Relaxed structures: Pm-3m KMgF3(110) on Pnma La2TiO5(001)

2 cells of KMgF3(110) on 1 of La2TiO5(001), with [001] along [010]; the film is strained by −0.8% and −1.6% in the plane and +1.0% along its normal. The learned potential PET-MAD placed the film on the substrate, for up to three pairs of terminations. DFT then relaxed up to 6 Å on each side of the interface, with the rest of the substrate held and the rest of the film rigid, and the same atoms of each slab alone.

The interface (42 F, 14 K, 16 La, 14 Mg, 40 O and 8 Ti atoms), relaxed in r2SCAN+rVV10:
134
Lattice="3.9194 0 0 0 10.9959 0 0 0 56" pbc="T T F"
O 2.942 2.511 7.058
La 0.976 3.834 7.282
O 2.947 8.785 7.625
O 2.945 5.235 7.921
Ti 0.974 8.959 8.053
O 0.979 10.551 8.76
La 2.939 1.129 8.962
O 0.978 2.503 9.188
O 0.983 7.912 9.488
La 2.944 6.413 9.789
O 0.984 5.174 10.575
O 2.937 2.94 10.876
Ti 0.994 3.421 10.859
O 2.939 10.926 11.126
La 0.98 9.537 11.55
O 2.94 8.006 11.864
O 0.98 3.003 12.648
La 2.939 1.494 12.953
O 0.98 0.092 13.421
Ti 2.939 7.625 13.712
O 0.98 8.112 13.674
O 2.939 5.906 14.191
La 0.98 4.445 14.699
O 2.939 3.089 14.861
O 2.939 8.587 15.342
La 0.98 9.943 15.505
O 2.939 0.408 16.012
Ti 2.939 2.127 16.491
O 0.98 2.614 16.53
O 0.98 5.59 16.783
La 2.939 6.992 17.25
O 0.98 8.501 17.556
O 2.939 2.495 18.337
La 0.98 4.004 18.642
O 2.939 5.406 19.11
O 2.939 8.382 19.363
Ti 0.98 8.868 19.401
O 0.98 10.588 19.88
La 2.939 1.053 20.388
O 0.98 2.409 20.55
O 0.98 7.906 21.031
La 2.939 6.551 21.194
O 0.98 5.09 21.701
O 2.939 2.884 22.219
Ti 0.98 3.371 22.18
O 2.939 10.904 22.472
La 0.98 9.502 22.939
O 2.939 7.993 23.245
O 0.981 2.869 24.003
La 2.941 1.375 24.419
O 0.981 0.016 24.856
O 2.967 5.818 25.049
Ti 3.018 7.604 25.018
O 0.971 8.078 25.014
La 1.002 4.58 25.731
O 2.954 3.166 26.469
O 2.934 8.562 26.735
La 0.979 9.859 27.106
O 2.943 0.575 27.207
O 0.974 6.01 27.333
Ti 2.949 2.158 27.947
La 2.933 6.826 28.363
O 0.989 2.485 28.484
O 0.98 8.252 29.094
F 0.983 0.009 29.411
F 0.983 5.584 29.872
F 2.946 1.87 30.237
Mg 0.987 1.639 30.443
K 2.943 9.885 30.642
F 2.94 7.175 30.933
Mg 0.98 7.261 30.874
K 2.942 4.456 30.974
F 0.984 3.084 31.996
F 0.984 0.447 32.093
F 0.982 8.672 32.191
F 0.982 5.953 32.411
K 2.943 1.716 33.545
F 2.943 4.399 33.606
Mg 0.983 4.454 33.614
Mg 0.983 10.035 33.558
F 2.942 10.037 33.571
K 2.941 7.26 33.668
F 0.982 0.371 34.997
F 0.983 3.063 34.974
F 0.982 8.622 35.003
F 0.983 5.801 35.077
Mg 0.983 1.733 36.426
F 2.942 1.733 36.426
K 2.942 4.482 36.426
Mg 0.983 7.231 36.426
F 2.942 7.231 36.426
K 2.942 9.98 36.426
F 0.983 0.359 37.836
F 0.983 3.108 37.836
F 0.983 5.857 37.836
F 0.983 8.606 37.836
K 2.942 1.733 39.246
Mg 0.983 4.482 39.246
F 2.942 4.482 39.246
K 2.942 7.231 39.246
Mg 0.983 9.98 39.246
F 2.942 9.98 39.246
F 0.983 0.359 40.656
F 0.983 3.108 40.656
F 0.983 5.857 40.656
F 0.983 8.606 40.656
Mg 0.983 1.733 42.066
F 2.942 1.733 42.066
K 2.942 4.482 42.066
Mg 0.983 7.231 42.066
F 2.942 7.231 42.066
K 2.942 9.98 42.066
F 0.983 0.359 43.476
F 0.983 3.108 43.476
F 0.983 5.857 43.476
F 0.983 8.606 43.476
K 2.942 1.76 44.865
Mg 0.984 4.489 44.903
F 2.943 4.473 44.891
K 2.942 7.258 44.865
Mg 0.984 9.987 44.903
F 2.943 9.971 44.891
F 0.981 0.457 46.188
F 0.981 5.955 46.188
F 0.982 3.222 46.438
F 0.982 8.72 46.438
Mg 0.983 1.682 47.652
Mg 0.983 7.18 47.652
F 2.942 1.959 47.774
F 2.942 7.457 47.774
K 2.941 4.609 47.914
K 2.941 10.107 47.914
F 0.98 0.339 48.946
F 0.98 5.837 48.946

The strained slab of Pm-3m KMgF3(110) alone (42 F, 14 K and 14 Mg atoms), relaxed in r2SCAN+rVV10:
70
Lattice="3.9194 0 0 0 10.9959 0 0 0 33.6" pbc="T T F"
F 0.979 0.311 7.118
F 0.98 5.806 7.12
K 2.939 4.594 8.125
K 2.939 10.092 8.121
F 2.939 1.943 8.275
F 2.939 7.44 8.275
Mg 0.98 1.67 8.389
Mg 0.98 7.167 8.389
F 0.98 3.225 9.589
F 0.98 8.723 9.587
F 0.98 0.467 9.873
F 0.98 5.965 9.874
Mg 0.98 4.48 11.136
F 2.94 4.468 11.147
Mg 0.98 9.978 11.135
F 2.94 9.966 11.146
K 2.94 1.749 11.177
K 2.94 7.248 11.176
F 0.981 3.072 12.526
F 0.981 8.57 12.526
F 0.981 0.32 12.6
F 0.981 5.818 12.601
Mg 0.981 1.725 13.979
F 2.941 1.725 13.979
K 2.941 4.474 13.979
Mg 0.981 7.223 13.979
F 2.941 7.223 13.979
K 2.941 9.971 13.979
F 0.981 0.35 15.389
F 0.981 3.099 15.389
F 0.981 5.848 15.389
F 0.981 8.597 15.389
K 2.941 1.725 16.799
Mg 0.981 4.474 16.799
F 2.941 4.474 16.799
K 2.941 7.223 16.799
Mg 0.981 9.971 16.799
F 2.941 9.971 16.799
F 0.981 0.35 18.209
F 0.981 3.099 18.209
F 0.981 5.848 18.209
F 0.981 8.597 18.209
Mg 0.981 1.725 19.619
F 2.941 1.725 19.619
K 2.941 4.474 19.619
Mg 0.981 7.223 19.619
F 2.941 7.223 19.619
K 2.941 9.971 19.619
F 0.981 0.35 21.029
F 0.981 3.099 21.029
F 0.981 5.848 21.029
F 0.981 8.597 21.029
K 2.941 1.752 22.417
F 2.942 4.465 22.444
K 2.941 7.25 22.417
F 2.942 9.962 22.444
Mg 0.983 4.48 22.455
Mg 0.983 9.978 22.455
F 0.98 0.448 23.741
F 0.98 5.946 23.741
F 0.98 3.214 23.99
F 0.98 8.712 23.99
Mg 0.982 1.673 25.204
Mg 0.982 7.171 25.204
F 2.941 1.95 25.327
F 2.941 7.448 25.327
K 2.94 4.601 25.466
K 2.94 10.098 25.466
F 0.979 0.331 26.498
F 0.979 5.829 26.498

The interface (42 F, 14 K, 16 La, 14 Mg, 40 O and 8 Ti atoms), relaxed in r2SCAN+rVV10:
134
Lattice="3.9194 0 0 0 10.9959 0 0 0 57.6" pbc="T T F"
La 2.944 6.976 7.113
O 0.983 8.088 7.2
O 2.899 5.631 8.685
O 2.946 8.518 8.893
Ti 0.978 8.883 9.019
O 0.982 10.592 9.453
La 2.939 1.161 10.042
O 0.978 2.38 10.22
O 0.983 7.931 10.592
La 2.94 6.422 10.809
O 0.98 5.184 11.59
O 2.939 2.945 11.833
Ti 0.984 3.417 11.784
O 2.939 10.953 12.012
La 0.98 9.495 12.52
O 2.94 8.036 12.842
O 0.98 3.003 13.608
La 2.939 1.494 13.914
O 0.98 0.092 14.381
O 0.98 8.112 14.635
Ti 2.939 7.625 14.673
O 2.939 5.906 15.152
La 0.98 4.445 15.66
O 2.939 3.089 15.822
O 2.939 8.587 16.303
La 0.98 9.943 16.465
O 2.939 0.408 16.973
Ti 2.939 2.127 17.452
O 0.98 2.614 17.49
O 0.98 5.59 17.743
La 2.939 6.992 18.211
O 0.98 8.501 18.516
O 2.939 2.495 19.297
La 0.98 4.004 19.603
O 2.939 5.406 20.07
O 2.939 8.382 20.324
Ti 0.98 8.868 20.362
O 0.98 10.588 20.841
La 2.939 1.053 21.349
O 0.98 2.409 21.511
O 0.98 7.906 21.992
La 2.939 6.551 22.154
O 0.98 5.09 22.662
Ti 0.98 3.371 23.141
O 2.939 2.884 23.179
O 2.939 10.904 23.432
La 0.98 9.502 23.9
O 2.939 7.993 24.205
O 0.98 2.912 25.004
La 2.939 1.386 25.367
O 0.98 10.989 25.702
O 2.933 5.798 25.918
Ti 2.929 7.615 26.014
O 0.98 7.959 25.98
La 0.971 4.797 26.576
O 2.94 8.645 27.576
O 2.941 0.426 27.718
La 0.98 9.911 27.792
O 2.946 3.246 27.926
O 0.984 5.66 28.562
Ti 2.948 1.752 28.959
O 0.983 1.605 29.229
La 0.987 4.074 29.925
F 2.946 10.567 30.723
O 2.944 2.755 30.75
F 2.945 5.382 31.197
K 0.986 1.092 31.924
F 0.986 9.237 32.204
Mg 2.945 9.497 32.287
K 0.984 6.628 32.398
Mg 2.945 3.837 32.461
F 0.985 3.941 32.509
F 2.945 7.996 33.609
F 2.945 10.76 33.716
F 2.945 2.474 33.789
F 2.945 5.226 33.878
F 0.985 1.111 35.2
Mg 2.945 1.131 35.162
K 0.986 3.872 35.224
F 0.986 6.707 35.155
Mg 2.945 6.666 35.17
K 0.986 9.418 35.15
F 2.945 8.057 36.549
F 2.945 2.522 36.593
F 2.945 5.313 36.617
F 2.945 10.761 36.578
K 0.986 1.156 37.999
F 0.986 3.905 37.999
Mg 2.945 3.905 37.999
K 0.986 6.654 37.999
F 0.986 9.403 37.999
Mg 2.945 9.403 37.999
F 2.945 2.531 39.41
F 2.945 5.28 39.41
F 2.945 8.029 39.41
F 2.945 10.778 39.41
F 0.986 1.156 40.819
Mg 2.945 1.156 40.819
K 0.986 3.905 40.819
F 0.986 6.654 40.819
Mg 2.945 6.654 40.819
K 0.986 9.403 40.819
F 2.945 2.531 42.229
F 2.945 5.28 42.229
F 2.945 8.029 42.229
F 2.945 10.778 42.229
K 0.986 1.156 43.639
F 0.986 3.905 43.639
Mg 2.945 3.905 43.639
K 0.986 6.654 43.639
F 0.986 9.403 43.639
Mg 2.945 9.403 43.639
F 2.945 2.531 45.049
F 2.945 5.28 45.049
F 2.945 8.029 45.049
F 2.945 10.778 45.049
K 0.986 3.878 46.438
K 0.986 9.376 46.438
Mg 2.947 1.15 46.476
F 0.986 1.165 46.464
Mg 2.947 6.648 46.476
F 0.986 6.663 46.464
F 2.944 5.182 47.761
F 2.944 10.68 47.761
F 2.944 2.416 48.011
F 2.944 7.914 48.011
Mg 2.946 3.957 49.225
Mg 2.946 9.455 49.225
F 0.986 3.68 49.347
F 0.986 9.178 49.347
K 0.985 1.029 49.487
K 0.985 6.527 49.487
F 2.943 5.299 50.519
F 2.943 10.797 50.519

The interface (42 F, 14 K, 16 La, 14 Mg, 40 O and 8 Ti atoms), relaxed in r2SCAN+rVV10:
134
Lattice="3.9194 0 0 0 10.9959 0 0 0 60.48" pbc="T T F"
La 2.939 7.465 7.374
O 0.976 6.422 7.714
O 0.981 9.132 7.876
O 2.94 8.225 9.604
Ti 0.977 8.872 9.64
O 0.979 10.458 10.468
La 2.939 1.049 10.681
O 0.979 2.314 10.79
O 0.981 7.804 11.321
La 2.941 6.545 11.497
O 0.983 5.094 12.053
O 2.938 2.851 12.424
Ti 0.985 3.352 12.355
O 2.939 10.923 12.682
La 0.98 9.512 13.078
O 2.939 7.957 13.419
O 0.98 3.003 14.215
La 2.939 1.494 14.52
O 0.98 0.092 14.988
O 0.98 8.112 15.241
Ti 2.939 7.625 15.279
O 2.939 5.906 15.758
La 0.98 4.445 16.266
O 2.939 3.089 16.428
O 2.939 8.587 16.909
La 0.98 9.943 17.072
O 2.939 0.408 17.579
Ti 2.939 2.127 18.058
O 0.98 2.614 18.096
O 0.98 5.59 18.35
La 2.939 6.992 18.817
O 0.98 8.501 19.123
O 2.939 2.495 19.904
La 0.98 4.004 20.209
O 2.939 5.406 20.677
O 2.939 8.382 20.93
Ti 0.98 8.868 20.968
O 0.98 10.588 21.447
La 2.939 1.053 21.955
O 0.98 2.409 22.117
O 0.98 7.906 22.598
La 2.939 6.551 22.761
O 0.98 5.09 23.268
Ti 0.98 3.371 23.747
O 2.939 2.884 23.785
O 2.939 10.904 24.039
La 0.98 9.502 24.506
O 2.939 7.993 24.812
O 0.975 3.041 25.614
La 2.939 1.483 25.938
O 0.986 0.077 26.309
O 0.983 8.128 26.621
Ti 2.933 7.65 26.684
O 2.926 5.913 27.076
La 0.961 4.44 27.53
O 2.914 3.222 27.738
O 2.947 8.703 28.243
La 0.99 9.968 28.308
O 2.968 0.58 28.433
Ti 2.978 2.115 29.366
O 0.941 2.787 29.559
O 2.898 1.562 31.055
La 0.96 2.48 32.281
O 2.829 3.56 33.087
F 2.714 6.959 33.559
F 2.666 0.967 33.754
K 0.749 5.49 34.375
F 0.814 2.571 34.874
Mg 2.78 2.644 34.913
Mg 2.724 8.07 35.037
F 0.764 8.338 34.964
K 0.753 10.916 35.113
F 2.762 4.065 36.244
F 2.725 9.58 36.301
F 2.76 1.34 36.447
F 2.741 6.805 36.442
Mg 2.749 5.359 37.741
K 0.795 2.669 37.776
F 0.789 5.359 37.794
K 0.782 8.097 37.816
F 0.783 10.873 37.792
Mg 2.742 10.894 37.8
F 2.745 1.231 39.225
F 2.748 3.971 39.16
F 2.748 6.727 39.207
F 2.745 9.481 39.172
F 0.787 2.622 40.608
Mg 2.746 2.622 40.608
K 0.787 5.372 40.608
F 0.787 8.12 40.608
Mg 2.746 8.12 40.608
K 0.787 10.869 40.608
F 2.746 1.248 42.018
F 2.746 3.997 42.018
F 2.746 6.746 42.018
F 2.746 9.495 42.018
K 0.787 2.622 43.428
F 0.787 5.372 43.428
Mg 2.746 5.372 43.428
K 0.787 8.12 43.428
F 0.787 10.869 43.428
Mg 2.746 10.869 43.428
F 2.746 1.248 44.838
F 2.746 3.997 44.838
F 2.746 6.746 44.838
F 2.746 9.495 44.838
F 0.787 2.622 46.248
Mg 2.746 2.622 46.248
K 0.787 5.372 46.248
F 0.787 8.12 46.248
Mg 2.746 8.12 46.248
K 0.787 10.869 46.248
F 2.746 1.248 47.658
F 2.746 3.997 47.658
F 2.746 6.746 47.658
F 2.746 9.495 47.658
K 0.787 2.65 49.046
K 0.787 8.148 49.046
F 0.787 5.362 49.073
Mg 2.748 5.378 49.084
F 0.787 10.86 49.073
Mg 2.748 10.876 49.084
F 2.745 1.346 50.37
F 2.745 6.844 50.37
F 2.745 4.112 50.619
F 2.745 9.61 50.619
Mg 2.747 2.571 51.833
Mg 2.747 8.069 51.833
F 0.787 2.848 51.956
F 0.787 8.346 51.956
K 0.786 0.001 52.095
K 0.786 5.498 52.095
F 2.744 1.229 53.127
F 2.744 6.727 53.127
